Relaxed structures from a DFT study of Ni(CO)4 adsorbed on bare NiAl(110)

They can include metastable forms and reference structures, such as a clean host or a free molecule. Learned potentials proposed many of the starting structures, and made any amorphous part.

A slab (Al32C4Ni33O4), relaxed in r2SCAN+rVV10 with the first 32 atoms held:
73
Lattice="11.4299 0 0 -5.7149 8.0822 0 0 0 27" pbc="T T F"
Al 1.429 0 5
Al 4.286 0 5
Al 7.144 0 5
Al 10.001 0 5
Ni 0 2.021 5
Ni 2.857 2.021 5
Ni 5.715 2.021 5
Ni 8.572 2.021 5
Al -1.429 4.041 5
Al 1.429 4.041 5
Al 4.286 4.041 5
Al 7.144 4.041 5
Ni -2.857 6.062 5
Ni 0 6.062 5
Ni 2.857 6.062 5
Ni 5.715 6.062 5
Ni 0 0 7.021
Ni 2.857 0 7.021
Ni 5.715 0 7.021
Ni 8.572 0 7.021
Al -1.429 2.021 7.021
Al 1.429 2.021 7.021
Al 4.286 2.021 7.021
Al 7.144 2.021 7.021
Ni -2.857 4.041 7.021
Ni 0 4.041 7.021
Ni 2.857 4.041 7.021
Ni 5.715 4.041 7.021
Al -4.286 6.062 7.021
Al -1.429 6.062 7.021
Al 1.429 6.062 7.021
Al 4.286 6.062 7.021
Al 1.458 0.001 9.034
Al 4.286 0 9.004
Al 7.114 0 9.034
Ni 2.884 2.042 8.995
Ni 5.69 2.043 8.999
Al -1.428 4.007 9.019
Al 1.429 4.041 9.023
Al 7.144 4.041 9.023
Al 4.286 4.076 9.019
Ni -2.833 6.04 8.999
Ni -0.027 6.04 8.995
Al 10.001 0 9.125
Ni 0.002 1.977 9.082
Ni 8.568 1.978 9.083
Ni 2.855 6.106 9.082
Ni 5.72 6.105 9.082
Ni 2.943 0.002 10.929
Ni -2.819 3.996 10.935
Ni -0.032 3.993 10.939
Ni 2.889 4.09 10.939
Ni 5.677 4.087 10.934
Ni -0.086 8.081 10.929
Al 1.519 2.105 11.078
Al 7.057 2.11 11.079
Al -4.199 5.973 11.079
Al 1.339 5.978 11.078
Ni 8.278 0.002 11.162
Al 9.996 1.968 11.17
Al 4.288 2.058 11.163
Al -1.431 6.024 11.163
Al 4.291 6.115 11.169
Ni -5.42 8.081 11.161
C 0.708 0.003 12.895
C 2.151 8.078 12.896
Ni 4.287 8.08 12.981
O 7.221 0.003 13.866
O -4.362 8.078 13.865
C 10.007 1.449 14.047
C 4.284 6.624 14.039
O -1.42 2.285 14.82
O 4.282 5.782 14.806

A slab (Al32C4Ni33O4), relaxed in r2SCAN+rVV10 with the first 32 atoms held:
73
Lattice="11.4299 0 0 -5.7149 8.0822 0 0 0 27" pbc="T T F"
Al 1.429 0 5
Al 4.286 0 5
Al 7.144 0 5
Al 10.001 0 5
Ni 0 2.021 5
Ni 2.857 2.021 5
Ni 5.715 2.021 5
Ni 8.572 2.021 5
Al -1.429 4.041 5
Al 1.429 4.041 5
Al 4.286 4.041 5
Al 7.144 4.041 5
Ni -2.857 6.062 5
Ni 0 6.062 5
Ni 2.857 6.062 5
Ni 5.715 6.062 5
Ni 0 0 7.021
Ni 2.857 0 7.021
Ni 5.715 0 7.021
Ni 8.572 0 7.021
Al -1.429 2.021 7.021
Al 1.429 2.021 7.021
Al 4.286 2.021 7.021
Al 7.144 2.021 7.021
Ni -2.857 4.041 7.021
Ni 0 4.041 7.021
Ni 2.857 4.041 7.021
Ni 5.715 4.041 7.021
Al -4.286 6.062 7.021
Al -1.429 6.062 7.021
Al 1.429 6.062 7.021
Al 4.286 6.062 7.021
Al 1.427 0.025 9.011
Al 10.005 0.016 9.022
Ni 5.72 2.015 9.021
Ni 8.54 2.007 8.995
Al -1.454 4.041 9.046
Al 4.311 4.043 8.998
Al 7.138 4.041 9.018
Ni -2.887 6.077 8.996
Ni 5.726 6.066 9.014
Al -1.428 8.068 9.022
Al 1.428 8.058 9.011
Ni 0.021 2.059 9.084
Ni 2.87 2.055 9.061
Al 1.435 4.042 9.137
Ni 0.018 6.025 9.085
Ni 2.868 6.029 9.063
Ni 2.802 0.019 10.926
Ni 0.05 0.073 10.935
Ni 8.475 4.037 10.941
Ni 0.052 8.015 10.931
Ni 2.811 8.061 10.928
Ni 5.709 4.048 11.019
Al 4.338 1.864 11.084
Al 9.91 1.952 11.084
Ni 3.21 4.038 11.119
Al -1.518 6.132 11.083
Al 4.345 6.216 11.081
Al 7.131 1.988 11.151
Al 1.479 2.11 11.195
Ni -0.32 4.042 11.174
Al 1.471 5.976 11.194
Al -4.295 6.094 11.153
C 4.515 4.034 12.494
Ni 1.398 4.043 12.898
C -0.542 4.045 13.015
O 4.625 4.028 13.665
C 1.81 2.637 13.911
O -1.28 4.05 13.916
C 1.825 5.449 13.905
O 2.124 6.261 14.649
O 2.096 1.826 14.661

A slab (Al32C4Ni33O4), relaxed in r2SCAN+rVV10 with the first 32 atoms held:
73
Lattice="11.4299 0 0 -5.7149 8.0822 0 0 0 27" pbc="T T F"
Al 1.429 0 5
Al 4.286 0 5
Al 7.144 0 5
Al 10.001 0 5
Ni 0 2.021 5
Ni 2.857 2.021 5
Ni 5.715 2.021 5
Ni 8.572 2.021 5
Al -1.429 4.041 5
Al 1.429 4.041 5
Al 4.286 4.041 5
Al 7.144 4.041 5
Ni -2.857 6.062 5
Ni 0 6.062 5
Ni 2.857 6.062 5
Ni 5.715 6.062 5
Ni 0 0 7.021
Ni 2.857 0 7.021
Ni 5.715 0 7.021
Ni 8.572 0 7.021
Al -1.429 2.021 7.021
Al 1.429 2.021 7.021
Al 4.286 2.021 7.021
Al 7.144 2.021 7.021
Ni -2.857 4.041 7.021
Ni 0 4.041 7.021
Ni 2.857 4.041 7.021
Ni 5.715 4.041 7.021
Al -4.286 6.062 7.021
Al -1.429 6.062 7.021
Al 1.429 6.062 7.021
Al 4.286 6.062 7.021
Al 4.285 0.009 9
Ni -0.021 2.002 9.045
Ni 5.711 2.039 8.99
Ni 2.884 2.061 9.03
Al -1.442 4.028 9.015
Al 7.153 4.047 9.015
Al 1.437 4.052 9.04
Ni -2.845 6.063 9.008
Ni -0.028 6.053 8.994
Ni 5.724 6.086 9.04
Al 1.437 0.011 9.053
Ni 8.572 1.989 9.06
Al 4.279 4.072 9.05
Ni 2.865 6.071 9.107
Al 1.424 8.079 9.052
Al 4.284 8.079 9.114
Ni 2.929 0.019 10.928
Ni 5.642 0.002 10.925
Ni -2.84 4.026 10.939
Ni -0.058 4.023 10.916
Ni 5.749 4.075 10.914
Al 1.467 2.072 11.028
Al 4.326 2.03 11.108
Al 9.991 2.013 11.149
Al 7.082 2.085 11.091
Al -4.222 6.027 11.109
Al 1.325 6.05 11.061
Al 4.339 6.104 11.117
Ni 0.226 0.042 11.205
Ni 8.354 0.022 11.202
Ni 2.863 4.085 11.162
Al -1.44 6.05 11.174
C 2.865 4.125 12.913
Ni 4.296 7.843 12.929
C 8.12 0.134 13.024
C 0.457 0.224 13.017
O 7.393 0.332 13.916
O 1.172 0.48 13.906
O 2.858 4.144 14.059
C 4.329 7.091 14.536
O 4.36 6.57 15.546

A slab (Al32C4Ni33O4), relaxed in r2SCAN+rVV10 with the first 32 atoms held:
73
Lattice="11.4299 0 0 -5.7149 8.0822 0 0 0 27" pbc="T T F"
Al 1.429 0 5
Al 4.286 0 5
Al 7.144 0 5
Al 10.001 0 5
Ni 0 2.021 5
Ni 2.857 2.021 5
Ni 5.715 2.021 5
Ni 8.572 2.021 5
Al -1.429 4.041 5
Al 1.429 4.041 5
Al 4.286 4.041 5
Al 7.144 4.041 5
Ni -2.857 6.062 5
Ni 0 6.062 5
Ni 2.857 6.062 5
Ni 5.715 6.062 5
Ni 0 0 7.021
Ni 2.857 0 7.021
Ni 5.715 0 7.021
Ni 8.572 0 7.021
Al -1.429 2.021 7.021
Al 1.429 2.021 7.021
Al 4.286 2.021 7.021
Al 7.144 2.021 7.021
Ni -2.857 4.041 7.021
Ni 0 4.041 7.021
Ni 2.857 4.041 7.021
Ni 5.715 4.041 7.021
Al -4.286 6.062 7.021
Al -1.429 6.062 7.021
Al 1.429 6.062 7.021
Al 4.286 6.062 7.021
Al 4.302 0.017 9.017
Ni -0.022 1.974 9.048
Ni 2.863 2.023 9.015
Ni 8.583 2 8.997
Al -1.426 4.028 9.006
Al 1.385 4.027 8.991
Ni 2.84 6.046 9.022
Ni -2.818 6.072 8.991
Ni -0.015 6.068 9.016
Al 1.421 8.081 9.023
Ni 5.719 2.045 9.063
Al 4.305 4.042 9.086
Al 7.152 4.045 9.052
Ni 5.708 6.061 9.131
Al -4.296 8.075 9.051
Al 4.296 8.056 9.058
Ni 2.928 0.029 10.915
Ni 5.696 0.032 10.943
Ni -2.782 4.041 10.926
Ni -0.05 4.022 10.93
Ni 2.699 4.035 10.894
Ni 2.831 8.041 10.921
Al -4.159 6.089 11.05
Al 1.42 2.019 11.081
Al 7.21 1.968 11.102
Al 9.972 2.01 11.117
Al 1.38 6.069 11.13
Al 4.263 2.083 11.173
Ni 5.96 4.062 11.2
Al 4.202 5.969 11.15
Al -1.407 6.074 11.17
Ni 5.702 8.007 11.172
Ni 4.205 4.044 12.913
C 5.77 7.977 12.921
C 6.153 4.132 13.04
C 3.833 2.61 13.9
C 3.654 5.418 13.896
O 6.864 4.2 13.959
O -5.606 7.964 14.066
O 3.563 1.783 14.641
O 3.256 6.204 14.623

A slab (Al32C4Ni33O4), relaxed in rev-vdW-DF2 with the first 32 atoms held:
73
Lattice="11.5225 0 0 -5.7612 8.1476 0 0 0 27.2187" pbc="T T F"
Al 1.441 0 5.04
Al 4.321 0 5.04
Al 7.202 0 5.04
Al 10.082 0 5.04
Ni 0 2.037 5.04
Ni 2.88 2.037 5.04
Ni 5.761 2.037 5.04
Ni 8.641 2.037 5.04
Al -1.441 4.074 5.04
Al 1.441 4.074 5.04
Al 4.321 4.074 5.04
Al 7.202 4.074 5.04
Ni -2.88 6.111 5.04
Ni 0 6.111 5.04
Ni 2.88 6.111 5.04
Ni 5.761 6.111 5.04
Ni 0 0 7.078
Ni 2.88 0 7.078
Ni 5.761 0 7.078
Ni 8.641 0 7.078
Al -1.441 2.037 7.078
Al 1.441 2.037 7.078
Al 4.321 2.037 7.078
Al 7.202 2.037 7.078
Ni -2.88 4.074 7.078
Ni 0 4.074 7.078
Ni 2.88 4.074 7.078
Ni 5.761 4.074 7.078
Al -4.321 6.111 7.078
Al -1.441 6.111 7.078
Al 1.441 6.111 7.078
Al 4.321 6.111 7.078
Al 1.47 0.002 9.109
Al 4.321 0.002 9.076
Al 7.171 0.002 9.109
Ni 2.906 2.062 9.063
Ni 5.738 2.063 9.067
Al -1.44 4.041 9.091
Al 1.441 4.077 9.098
Al 4.32 4.112 9.092
Al 7.201 4.077 9.097
Ni -2.858 6.089 9.067
Ni -0.025 6.09 9.063
Al 10.082 0.003 9.202
Ni 0.001 1.99 9.158
Ni 8.639 1.992 9.158
Ni 2.881 6.163 9.159
Ni 5.763 6.162 9.159
Ni 2.971 0.006 11.017
Ni 5.671 0.001 11.017
Ni -2.841 4.031 11.025
Ni -0.034 4.028 11.029
Ni 2.916 4.128 11.031
Ni 5.72 4.125 11.027
Al 1.534 2.128 11.175
Al 7.111 2.133 11.176
Al -4.231 6.023 11.178
Al 1.348 6.028 11.177
Ni 0.3 0.003 11.255
Ni 8.342 0.005 11.255
Al 10.077 1.989 11.266
Al 4.323 2.078 11.267
Al -1.443 6.077 11.267
Al 4.326 6.169 11.27
C 0.701 0.014 13.012
C 7.939 0.009 13.012
Ni 10.083 0.016 13.099
O 1.362 0.011 13.981
O 7.28 0.019 13.981
C 10.085 1.498 14.148
C 4.317 6.702 14.174
O -1.435 2.347 14.918
O 4.313 5.865 14.958

A slab (Al32C4Ni33O4), relaxed in vdW-DF2 with the first 32 atoms held:
73
Lattice="11.7522 0 0 -5.8761 8.3101 0 0 0 27.7614" pbc="T T F"
Al 1.469 0 5.141
Al 4.407 0 5.141
Al 7.346 0 5.141
Al 10.283 0 5.141
Ni 0 2.078 5.141
Ni 2.938 2.078 5.141
Ni 5.876 2.078 5.141
Ni 8.814 2.078 5.141
Al -1.469 4.155 5.141
Al 1.469 4.155 5.141
Al 4.407 4.155 5.141
Al 7.346 4.155 5.141
Ni -2.938 6.233 5.141
Ni 0 6.233 5.141
Ni 2.938 6.233 5.141
Ni 5.876 6.233 5.141
Ni 0 0 7.219
Ni 2.938 0 7.219
Ni 5.876 0 7.219
Ni 8.814 0 7.219
Al -1.469 2.078 7.219
Al 1.469 2.078 7.219
Al 4.407 2.078 7.219
Al 7.346 2.078 7.219
Ni -2.938 4.155 7.219
Ni 0 4.155 7.219
Ni 2.938 4.155 7.219
Ni 5.876 4.155 7.219
Al -4.407 6.233 7.219
Al -1.469 6.233 7.219
Al 1.469 6.233 7.219
Al 4.407 6.233 7.219
Ni 2.955 2.094 9.227
Ni 5.861 2.095 9.231
Ni -2.923 6.213 9.231
Ni -0.016 6.215 9.227
Al 4.407 -0.001 9.256
Al 7.332 0 9.328
Ni -0.007 2.024 9.326
Ni 8.819 2.025 9.33
Al -1.468 4.127 9.279
Al 1.469 4.154 9.284
Al 4.406 4.182 9.279
Al 7.345 4.155 9.285
Ni 2.944 6.285 9.329
Ni 5.871 6.283 9.329
Al -4.393 8.309 9.329
Al 4.407 8.309 9.409
Ni 3.045 0.001 11.243
Ni -0.106 8.304 11.242
Ni -2.898 4.106 11.259
Ni -0.033 4.102 11.263
Ni 2.971 4.203 11.263
Ni 5.836 4.203 11.259
Al 1.571 2.163 11.392
Al 7.245 2.172 11.389
Al -4.307 6.139 11.393
Al 1.368 6.141 11.393
Al 10.279 2.034 11.482
Al 4.411 2.118 11.507
Al -1.472 6.189 11.508
Al 4.412 6.274 11.483
Ni 8.511 0.001 11.589
Ni -5.573 8.307 11.582
C 0.697 0.001 13.399
C 8.078 0.014 13.382
Ni 10.3 0.011 13.552
O 7.389 0.027 14.328
O -4.458 8.307 14.323
C 10.285 1.545 14.612
C 4.388 6.801 14.629
O -1.469 2.421 15.354
O 4.373 5.934 15.381

A slab (Al32C4Ni33O4), relaxed in rev-vdW-DF2 with the first 32 atoms held:
73
Lattice="11.5225 0 0 -5.7612 8.1476 0 0 0 27.2187" pbc="T T F"
Al 1.441 0 5.04
Al 4.321 0 5.04
Al 7.202 0 5.04
Al 10.082 0 5.04
Ni 0 2.037 5.04
Ni 2.88 2.037 5.04
Ni 5.761 2.037 5.04
Ni 8.641 2.037 5.04
Al -1.441 4.074 5.04
Al 1.441 4.074 5.04
Al 4.321 4.074 5.04
Al 7.202 4.074 5.04
Ni -2.88 6.111 5.04
Ni 0 6.111 5.04
Ni 2.88 6.111 5.04
Ni 5.761 6.111 5.04
Ni 0 0 7.078
Ni 2.88 0 7.078
Ni 5.761 0 7.078
Ni 8.641 0 7.078
Al -1.441 2.037 7.078
Al 1.441 2.037 7.078
Al 4.321 2.037 7.078
Al 7.202 2.037 7.078
Ni -2.88 4.074 7.078
Ni 0 4.074 7.078
Ni 2.88 4.074 7.078
Ni 5.761 4.074 7.078
Al -4.321 6.111 7.078
Al -1.441 6.111 7.078
Al 1.441 6.111 7.078
Al 4.321 6.111 7.078
Al 1.448 0.009 9.127
Al 4.321 0.007 9.073
Ni -0.025 2.012 9.119
Ni 8.643 2 9.136
Ni 2.909 2.079 9.1
Ni 5.759 2.055 9.056
Al -1.455 4.061 9.085
Al 1.448 4.084 9.114
Al 4.314 4.104 9.126
Al 7.212 4.079 9.088
Ni -2.87 6.11 9.076
Ni -0.025 6.099 9.061
Ni 5.768 6.137 9.112
Al 1.437 8.143 9.127
Ni 2.891 6.119 9.192
Al 4.318 8.141 9.193
Ni 2.954 0.019 11.016
Ni -2.863 4.058 11.03
Ni -0.064 4.055 11.003
Ni 5.796 4.109 11.004
Ni -0.074 8.147 11.014
Al 1.482 2.091 11.117
Al 4.364 2.045 11.208
Al 10.069 2.03 11.249
Al 7.136 2.104 11.189
Al -4.253 6.076 11.212
Al 1.331 6.097 11.162
Al 4.378 6.148 11.219
Ni 0.233 0.048 11.297
Ni 8.417 0.023 11.297
Ni 2.886 4.117 11.258
Al -1.453 6.099 11.28
C 2.858 4.121 13.026
Ni 4.334 7.887 13.037
C 8.199 0.138 13.137
C 0.448 0.245 13.128
O 7.469 0.345 14.036
O 1.165 0.52 14.02
O 2.83 4.113 14.18
C 4.377 7.095 14.639
O 4.419 6.548 15.645

A slab (Al32C4Ni33O4), relaxed in vdW-DF2 with the first 32 atoms held:
73
Lattice="11.7522 0 0 -5.8761 8.3101 0 0 0 27.7614" pbc="T T F"
Al 1.469 0 5.141
Al 4.407 0 5.141
Al 7.346 0 5.141
Al 10.283 0 5.141
Ni 0 2.078 5.141
Ni 2.938 2.078 5.141
Ni 5.876 2.078 5.141
Ni 8.814 2.078 5.141
Al -1.469 4.155 5.141
Al 1.469 4.155 5.141
Al 4.407 4.155 5.141
Al 7.346 4.155 5.141
Ni -2.938 6.233 5.141
Ni 0 6.233 5.141
Ni 2.938 6.233 5.141
Ni 5.876 6.233 5.141
Ni 0 0 7.219
Ni 2.938 0 7.219
Ni 5.876 0 7.219
Ni 8.814 0 7.219
Al -1.469 2.078 7.219
Al 1.469 2.078 7.219
Al 4.407 2.078 7.219
Al 7.346 2.078 7.219
Ni -2.938 4.155 7.219
Ni 0 4.155 7.219
Ni 2.938 4.155 7.219
Ni 5.876 4.155 7.219
Al -4.407 6.233 7.219
Al -1.469 6.233 7.219
Al 1.469 6.233 7.219
Al 4.407 6.233 7.219
Ni 5.884 2.088 9.222
Ni -2.937 6.238 9.243
Ni -0.014 6.225 9.22
Al 1.457 0.005 9.341
Al 4.408 0.005 9.26
Ni -0.028 2.049 9.28
Ni 8.818 2.035 9.296
Ni 2.96 2.114 9.27
Al -1.486 4.154 9.267
Al 1.487 4.167 9.313
Al 4.393 4.176 9.335
Al 7.356 4.159 9.271
Ni 5.873 6.254 9.273
Al 1.484 8.305 9.341
Ni 2.959 6.24 9.385
Al 4.405 8.3 9.401
Ni 3.016 0.02 11.246
Ni -0.072 4.147 11.226
Ni 5.932 4.184 11.234
Ni -0.077 8.306 11.245
Al 1.503 2.128 11.322
Ni -2.926 4.15 11.26
Al 4.464 2.082 11.429
Al 7.286 2.136 11.414
Al 10.263 2.104 11.436
Al -4.336 6.207 11.432
Al 1.346 6.223 11.375
Al 4.487 6.251 11.441
Al -1.486 6.225 11.523
Ni 8.617 0.021 11.617
Ni 0.211 0.07 11.624
Ni 2.934 4.186 11.564
C 2.871 4.15 13.375
Ni 4.435 7.848 13.441
C 8.399 0.082 13.513
C 0.427 0.233 13.51
O 7.674 0.314 14.407
O 1.131 0.548 14.396
O 2.815 4.112 14.527
C 4.498 6.962 15.038
O 4.563 6.36 16.012
